Relaxed surfaces of NbPtAl (Imma)

Miller indices refer to the conventional cell with roughly a = 5.3 Å, b = 5.1 Å, c = 7.0 Å. A slab's termination, or an adsorbate's site, needn't be the most stable one. Unless it was free, the lattice is the bulk crystal's, which may come from another functional.

A (121) slab (20 Al, 20 Nb and 20 Pt atoms, net moment 0.3 μB), relaxed in r2SCAN:
60
Lattice="8.7758 0 0 -2.5252 9.8414 0 0 0 25.7113" pbc="T T F"
Pt 6.655 0.94 7.71
Al 4.251 1.373 8.236
Al 0.162 1.256 8.268
Al -1.498 6.206 8.428
Al 3.216 6.311 8.362
Pt 2.532 8.821 8.517
Pt 4 3.964 8.646
Nb 0.908 4.29 8.606
Nb -0.302 9.095 8.574
Nb 6.65 3.311 8.842
Nb 5.378 8.364 8.92
Pt 2.187 2.04 9.44
Pt 0.918 6.877 9.423
Nb 6.476 0.588 10.399
Nb 5.241 5.643 10.356
Al 3.078 7.543 10.643
Pt 0.631 0.241 10.679
Al -0.033 2.601 10.673
Al 4.361 2.555 10.674
Pt -0.639 5.145 10.688
Al -1.276 7.537 10.698
Nb 2.246 4.613 10.959
Nb 0.992 9.552 10.955
Pt 6.567 3.338 11.752
Pt 5.313 8.272 11.776
Nb 2.121 1.998 12.546
Nb 0.851 6.904 12.529
Pt 3.751 6.456 12.832
Pt 5.025 1.535 12.879
Al 0 3.995 12.856
Al 4.388 3.995 12.856
Al -1.263 8.916 12.856
Al 3.125 8.916 12.856
Nb 7.925 1.087 13.182
Nb 6.655 5.993 13.165
Pt 0.937 9.561 13.935
Pt 2.209 4.653 13.959
Nb 6.53 3.378 14.752
Nb 5.258 8.28 14.756
Al 1.276 0.454 15.013
Pt 0.639 2.846 15.024
Al 0.033 5.39 15.038
Al 4.415 5.436 15.037
Pt -0.631 7.75 15.032
Al 5.698 0.448 15.068
Nb 2.3 7.403 15.312
Nb 3.535 2.348 15.355
Pt 7.857 1.114 16.288
Pt 6.589 5.951 16.271
Nb 0.873 9.469 16.792
Nb 2.126 4.68 16.869
Nb -0.908 3.701 17.106
Pt 4.775 4.027 17.065
Nb -2.223 8.738 17.138
Pt 3.719 9.011 17.195
Al 5.56 1.68 17.35
Al 1.498 1.785 17.284
Al -0.162 6.735 17.443
Al 4.525 6.618 17.475
Pt 2.121 7.051 18.001

A (121) slab (20 Al, 20 Nb and 20 Pt atoms, net moment 0.8 μB), relaxed in r2SCAN with the first 22 atoms held:
60
Lattice="8.7758 0 0 -2.5252 9.8414 0 0 0 24.8954" pbc="T T F"
Pt 2.194 4.661 10.947
Pt 0.931 9.582 10.947
Nb 6.497 3.322 11.763
Nb 5.234 8.243 11.763
Al 1.263 0.407 12.04
Al 5.65 0.407 12.04
Pt 0.631 2.867 12.04
Al 0 5.327 12.04
Al 4.388 5.327 12.04
Pt -0.631 7.788 12.04
Nb 3.542 2.412 12.317
Nb 2.279 7.332 12.317
Pt 7.844 1.073 13.133
Pt 6.582 5.993 13.133
Nb 2.109 4.654 13.949
Nb 0.846 9.575 13.949
Al 1.263 1.738 14.226
Al 5.65 1.738 14.226
Pt 5.019 4.199 14.226
Al 0 6.659 14.226
Al 4.388 6.659 14.226
Pt 3.757 9.119 14.226
Al 4.197 2.594 7.594
Al 0.057 2.664 7.565
Al 2.934 7.515 7.594
Al -1.206 7.585 7.565
Pt 0.818 0.313 7.782
Nb 6.576 0.65 7.763
Pt -0.445 5.234 7.782
Nb 5.313 5.571 7.763
Nb 2.247 4.691 8.156
Nb 0.985 9.611 8.156
Pt 6.556 3.303 8.557
Pt 5.293 8.223 8.557
Nb 2.107 2.01 9.525
Nb 0.844 6.931 9.525
Pt 5.034 1.549 9.874
Al -0.08 3.899 9.864
Al 4.402 3.932 9.877
Pt 3.771 6.469 9.874
Al -1.343 8.82 9.864
Al 3.14 8.853 9.877
Nb 7.89 1.032 10.146
Nb 6.627 5.953 10.146
Nb -0.853 3.778 14.446
Nb -2.116 8.699 14.446
Pt 3.433 2.379 15.383
Pt 2.17 7.3 15.383
Nb 7.737 0.951 16.143
Nb 6.474 5.872 16.143
Nb 4.672 0.16 16.299
Pt 1.804 0.43 16.332
Nb 3.41 5.081 16.299
Pt 0.541 5.351 16.332
Al 5.471 3.111 16.601
Al 4.208 8.032 16.601
Al 1.386 2.957 16.676
Al 0.123 7.878 16.676
Pt 7.757 3.386 17.135
Pt 6.494 8.307 17.135

A (101) slab (12 Al, 12 Nb and 12 Pt atoms), relaxed in r2SCAN with the first 12 atoms held:
36
Lattice="5.12 0 0 0 8.7758 0 0 0 25.8188" pbc="T T F"
Pt 3.84 0.931 11.592
Al 0 3.125 11.592
Al 2.56 3.125 11.592
Pt 1.28 5.319 11.592
Al 0 7.513 11.592
Al 2.56 7.513 11.592
Nb 1.28 1.017 13.161
Nb 3.84 5.405 13.161
Pt 3.84 2.494 13.694
Pt 1.28 6.882 13.694
Nb 1.28 3.971 14.226
Nb 3.84 8.359 14.226
Pt 1.28 2.117 7.425
Al 2.576 4.377 7.399
Al 5.104 4.377 7.399
Pt 3.84 6.505 7.425
Al 0.016 8.765 7.399
Al 2.544 8.765 7.399
Nb 3.84 2.301 8.983
Nb 1.28 6.689 8.983
Pt 1.28 3.771 9.491
Pt 3.84 8.159 9.491
Nb 1.28 0.84 9.999
Nb 3.84 5.228 9.999
Al 0.012 1.781 15.736
Al 2.548 1.781 15.736
Al 2.572 6.169 15.736
Al 5.108 6.169 15.736
Pt 3.84 3.997 15.851
Pt 1.28 8.385 15.851
Nb 1.28 4.09 17.225
Nb 3.84 8.478 17.225
Pt 1.28 1.364 17.942
Pt 3.84 5.752 17.942
Nb 3.84 2.546 18.131
Nb 1.28 6.934 18.131

A (011) slab (24 Al, 24 Nb and 24 Pt atoms), relaxed in r2SCAN with the first 32 atoms held:
72
Lattice="8.7064 0 0 0 10.4742 0 0 0 27.2032" pbc="T T F"
Nb 7.007 0 11.531
Nb 2.654 2.619 11.531
Nb 7.007 5.237 11.531
Nb 2.654 7.856 11.531
Al 1.179 0 12.041
Al 5.532 2.619 12.041
Al 1.179 5.237 12.041
Al 5.532 7.856 12.041
Nb 4.057 0 12.551
Nb 8.411 2.619 12.551
Nb 4.057 5.237 12.551
Nb 8.411 7.856 12.551
Al 8.38 0 14.112
Pt 1.85 1.309 14.112
Pt 6.204 1.309 14.112
Al 4.027 2.619 14.112
Pt 1.85 3.928 14.112
Pt 6.204 3.928 14.112
Al 8.38 5.237 14.112
Pt 1.85 6.546 14.112
Pt 6.204 6.546 14.112
Al 4.027 7.856 14.112
Pt 1.85 9.165 14.112
Pt 6.204 9.165 14.112
Nb 3.997 0 15.672
Nb 8.35 2.619 15.672
Nb 3.997 5.237 15.672
Nb 8.35 7.856 15.672
Al 6.875 0 16.182
Al 2.522 2.619 16.182
Al 6.875 5.237 16.182
Al 2.522 7.856 16.182
Nb 1.384 0.013 7.673
Nb 5.737 7.842 7.673
Al 8.492 8.031 7.747
Al 4.139 10.299 7.747
Al 0.049 2.418 7.768
Al 4.403 5.437 7.769
Nb 2.661 7.945 8.642
Nb 7.014 10.385 8.641
Nb 2.73 2.41 8.671
Nb 7.084 5.445 8.671
Al 7.001 2.663 9.848
Al 2.648 5.193 9.848
Pt 4.9 1.302 9.884
Pt 0.477 3.913 9.878
Pt 4.83 3.943 9.878
Pt 0.547 6.554 9.884
Pt 0.424 1.303 10.048
Pt 4.777 6.553 10.048
Al 7.087 7.86 10.05
Pt 0.501 9.169 9.992
Pt 4.855 9.161 9.992
Al 2.733 10.469 10.05
Nb 5.399 2.655 16.618
Nb 1.046 5.201 16.618
Nb 1.09 0.007 16.777
Nb 5.443 7.849 16.777
Pt 3.36 1.276 18.121
Pt 7.545 1.304 18.14
Pt 3.191 6.552 18.14
Pt 7.714 6.58 18.121
Pt 7.639 9.15 18.074
Pt 3.286 9.18 18.074
Al 1.054 2.49 18.34
Pt 3.264 3.919 18.278
Pt 7.617 3.937 18.278
Al 5.407 5.366 18.34
Al 1.101 7.977 18.491
Al 5.454 10.353 18.491
Nb 5.473 2.643 19.234
Nb 1.12 5.212 19.234

A (110) slab (12 Al, 12 Nb and 12 Pt atoms), relaxed in r2SCAN with the first 12 atoms held:
36
Lattice="7.0418 0 0 0 7.324 0 0 0 24.848" pbc="T T F"
Nb 2.628 0.729 11.051
Nb 6.149 4.391 11.051
Al 0 1.624 11.966
Pt 1.76 3.455 11.966
Al 3.521 5.286 11.966
Pt 5.281 7.117 11.966
Nb 4.414 2.519 12.882
Nb 0.893 6.181 12.882
Pt 1.76 1.582 13.797
Al 0 3.413 13.797
Pt 5.281 5.244 13.797
Al 3.521 7.075 13.797
Nb 6.337 0.984 7.8
Nb 2.816 4.646 7.8
Al 3.441 1.615 8.163
Pt 5.219 3.561 8.239
Al 6.962 5.277 8.163
Pt 1.698 7.223 8.239
Nb 0.941 2.587 9.256
Nb 4.462 6.249 9.256
Pt 5.303 1.626 10.095
Pt 1.782 5.288 10.095
Al 3.575 3.39 10.192
Al 0.054 7.052 10.192
Nb 6.136 0.637 14.653
Nb 2.615 4.299 14.653
Al 3.551 1.66 15.571
Al 0.03 5.322 15.571
Pt 5.356 3.444 15.743
Pt 1.835 7.106 15.743
Nb 0.869 2.537 16.363
Nb 4.39 6.199 16.363
Pt 5.308 1.254 17.345
Pt 1.787 4.916 17.345
Al 3.668 3.384 17.559
Al 0.147 7.046 17.559

A (112) slab (20 Al, 20 Nb and 20 Pt atoms), relaxed in r2SCAN with the first 24 atoms held:
60
Lattice="7.324 0 0 -0.1657 10.1588 0 0 0 26.2092" pbc="T T F"
Nb 4.722 0.882 11.206
Pt 0.124 2.143 11.197
Nb 2.85 3.404 11.187
Al 0.083 4.683 11.197
Nb 4.64 5.962 11.206
Pt 0.041 7.223 11.197
Nb 2.767 8.484 11.187
Al 0 9.762 11.197
Pt 1.997 0.824 12.466
Al 5.617 3.364 12.466
Pt 1.914 5.903 12.466
Al 5.534 8.443 12.466
Nb 6.595 0.766 13.725
Al 3.828 2.044 13.734
Nb 1.06 3.323 13.744
Pt 3.786 4.584 13.734
Nb 6.512 5.845 13.725
Al 3.745 7.124 13.734
Nb 0.978 8.402 13.744
Pt 3.703 9.663 13.734
Al 2.038 0.725 15.003
Pt 5.659 3.265 15.003
Al 1.955 5.804 15.003
Pt 5.576 8.344 15.003
Al 5.889 3.627 7.506
Al 5.806 8.706 7.506
Pt 1.456 1.101 7.626
Pt 1.373 6.181 7.626
Al 3.792 2.168 8.432
Al 3.709 7.248 8.432
Pt 3.655 4.718 8.545
Pt 3.573 9.797 8.545
Nb 6.457 0.954 8.828
Nb 1.075 3.508 8.764
Nb 6.374 6.033 8.828
Nb 0.992 8.588 8.764
Al 2.074 0.923 9.984
Pt 5.498 3.431 9.977
Al 1.991 6.002 9.984
Pt 5.415 8.51 9.977
Pt 0.232 1.96 16.225
Nb 2.861 3.23 16.227
Al 0.127 4.513 16.196
Pt 0.15 7.039 16.225
Nb 2.778 8.31 16.227
Al 0.044 9.592 16.196
Nb 4.87 0.693 16.305
Nb 4.787 5.772 16.305
Al 5.734 3.126 17.612
Al 5.651 8.206 17.612
Pt 2.023 0.661 17.672
Pt 1.94 5.74 17.672
Nb 1.314 3.266 18.442
Nb 1.231 8.345 18.442
Nb 6.518 0.575 18.516
Nb 6.436 5.655 18.516
Pt 3.956 4.334 18.728
Pt 3.873 9.413 18.728
Al 3.82 1.82 18.901
Al 3.737 6.899 18.901

A (211) slab (20 Al, 20 Nb and 20 Pt atoms), relaxed in r2SCAN:
60
Lattice="8.7064 0 0 2.6847 9.7991 0 0 0 25.846" pbc="T T F"
Al 2.784 9.582 7.57
Al 7.317 1.748 8.39
Al 8.761 6.565 8.384
Nb 4.347 1.06 8.489
Pt 7.777 4.339 8.519
Nb 5.694 6.102 8.499
Pt 4.942 9.171 8.484
Pt 9.238 9.158 8.451
Pt 3.475 4.492 8.557
Nb 1.393 2.07 8.976
Nb 2.781 7.06 8.977
Al 5.659 3.407 9.546
Al 7.082 8.281 9.601
Nb 10.011 4.787 10.437
Nb 2.667 9.716 10.499
Pt 3.488 2.741 10.65
Pt 7.871 2.779 10.679
Pt 4.865 7.663 10.701
Pt 9.215 7.666 10.689
Al 2.853 0.251 10.787
Al 4.195 5.154 10.807
Nb 5.706 0.752 10.952
Nb 7.033 5.676 10.972
Al 1.34 2.078 11.855
Al 2.691 6.99 11.853
Nb 5.672 3.414 12.628
Nb 7.026 8.324 12.677
Pt 3.519 1.401 12.923
Pt 7.872 1.401 12.923
Al 8.535 3.851 12.921
Pt 4.861 6.3 12.923
Pt 9.214 6.3 12.923
Al 9.894 8.75 12.925
Nb 2.696 4.277 13.169
Nb 4.051 9.186 13.218
Al 5.697 0.724 13.991
Al 7.031 5.611 13.992
Nb 1.332 2.05 14.894
Nb 2.689 6.924 14.874
Al 5.527 7.447 15.039
Al 4.185 2.551 15.059
Pt 4.858 4.938 15.145
Pt 7.873 0.022 15.167
Pt 3.55 0.061 15.196
Pt 9.214 4.934 15.157
Nb 7.055 2.884 15.347
Nb 8.418 7.814 15.409
Al 2.64 4.32 16.245
Al 4.064 9.194 16.3
Nb 5.645 0.732 16.87
Nb 6.941 5.541 16.869
Nb 4.028 6.498 17.347
Pt 6.247 8.108 17.289
Pt 10.652 8.262 17.327
Nb 2.691 1.742 17.356
Pt 4.781 3.43 17.362
Pt 9.191 3.443 17.395
Al 8.427 1.054 17.456
Al 9.668 6.036 17.462
Al 6.939 3.019 18.276

A (010) slab (12 Al, 12 Nb and 12 Pt atoms), relaxed in r2SCAN with the first 12 atoms held:
36
Lattice="5.2371 0 0 0 7.0418 0 0 0 28.8599" pbc="T T F"
Pt 1.309 1.76 12.51
Pt 3.928 1.76 12.51
Nb 0 4.414 12.51
Nb 2.619 6.149 12.51
Al 0 0 13.79
Al 2.619 3.521 13.79
Nb 2.619 0.893 15.07
Nb 0 2.628 15.07
Pt 1.309 5.281 15.07
Pt 3.928 5.281 15.07
Al 0 0 16.35
Al 2.619 3.521 16.35
Pt 1.309 1.761 7.569
Pt 3.928 1.761 7.569
Nb 0 4.262 7.649
Nb 2.619 6.301 7.649
Al 2.619 3.64 8.463
Al 0 6.924 8.464
Nb 2.619 0.854 9.937
Nb 0 2.667 9.937
Pt 1.309 5.281 10.009
Pt 3.928 5.281 10.009
Al 0 0.037 11.18
Al 2.619 3.484 11.179
Pt 1.309 1.76 17.626
Pt 3.928 1.76 17.626
Nb 0 4.409 17.692
Nb 2.619 6.154 17.692
Al 2.619 3.548 18.889
Al 0 7.015 18.889
Nb 2.619 0.842 20.083
Nb 0 2.679 20.083
Pt 1.309 5.281 20.257
Pt 3.928 5.281 20.257
Al 0 0.166 21.385
Al 2.619 3.355 21.385

A (103) slab (20 Al, 20 Nb and 20 Pt atoms, net moment 2.6 μB), relaxed in r2SCAN:
60
Lattice="5.12 0 0 0 17.2173 0 0 0 25.4899" pbc="T T F"
Pt 3.84 2.8 7.655
Al 2.571 0.92 8.416
Al 5.109 0.92 8.416
Pt 3.84 5.25 8.51
Nb 1.28 6.976 8.491
Al 0.012 9.783 8.466
Al 2.548 9.783 8.466
Nb 3.84 15.472 8.533
Pt 1.28 13.626 8.595
Nb 1.28 3.84 8.75
Nb 3.84 12.458 8.928
Pt 1.28 16.208 9.339
Pt 3.84 7.736 9.352
Nb 3.84 3.008 10.349
Nb 1.28 11.593 10.366
Pt 1.28 1.397 10.554
Al 2.573 5.773 10.609
Al 5.107 5.773 10.609
Pt 3.84 10.034 10.652
Al 0.016 14.379 10.689
Al 2.544 14.379 10.689
Nb 1.28 8.474 10.787
Nb 3.84 17.042 10.839
Pt 1.28 3.806 11.614
Pt 3.84 12.451 11.709
Nb 3.84 7.747 12.404
Nb 1.28 16.357 12.464
Al 0 1.899 12.745
Al 2.56 1.899 12.745
Pt 1.28 6.188 12.702
Al 0 10.508 12.745
Al 2.56 10.508 12.745
Pt 3.84 14.827 12.788
Nb 3.84 4.658 13.026
Nb 1.28 13.268 13.086
Pt 1.28 8.565 13.781
Pt 3.84 17.209 13.876
Nb 1.28 3.973 14.65
Nb 3.84 12.541 14.703
Al 2.576 6.636 14.801
Al 5.104 6.636 14.801
Pt 1.28 10.981 14.838
Pt 3.84 2.401 14.936
Al 0.013 15.242 14.881
Al 2.547 15.242 14.881
Nb 1.28 0.79 15.141
Nb 3.84 9.422 15.124
Pt 1.28 13.279 16.138
Pt 3.84 4.807 16.151
Nb 1.28 8.557 16.562
Nb 3.84 17.175 16.74
Pt 3.84 7.389 16.895
Nb 1.28 5.543 16.957
Al 2.572 11.232 17.023
Al 5.108 11.232 17.023
Nb 3.84 14.039 16.999
Pt 1.28 15.765 16.98
Al 0.011 2.878 17.073
Al 2.549 2.878 17.073
Pt 1.28 0.998 17.835
